Relaxed structures: RbCaCl3

In RbCaCl3, a fraction x of the Ca atoms was replaced by Cd. Every composition used one cell of 20 atoms with 4 of these sites, and the atoms and the lattice relaxed.

Rb2CaCdCl6 (P4/mmm), relaxed in LDA (VASP):
{"group": "P4/mmm", "cell": {"a": 7.279, "c": 5.169}, "sites": [["Ca", "1d", 0.5, 0.5, 0.5], ["Cd", "1b", 0, 0, 0.5], ["Cl", "1a", 0, 0, 0], ["Cl", "1c", 0.5, 0.5, 0], ["Cl", "4k", 0.2464, 0.2464, 0.5], ["Rb", "2f", 0, 0.5, 0]]}

RbCdCl3 (Pm-3m), relaxed in LDA (VASP):
{"group": "Pm-3m", "cell": {"a": 5.091}, "sites": [["Cd", "1b", 0.5, 0.5, 0.5], ["Cl", "3c", 0, 0.5, 0.5], ["Rb", "1a", 0, 0, 0]]}
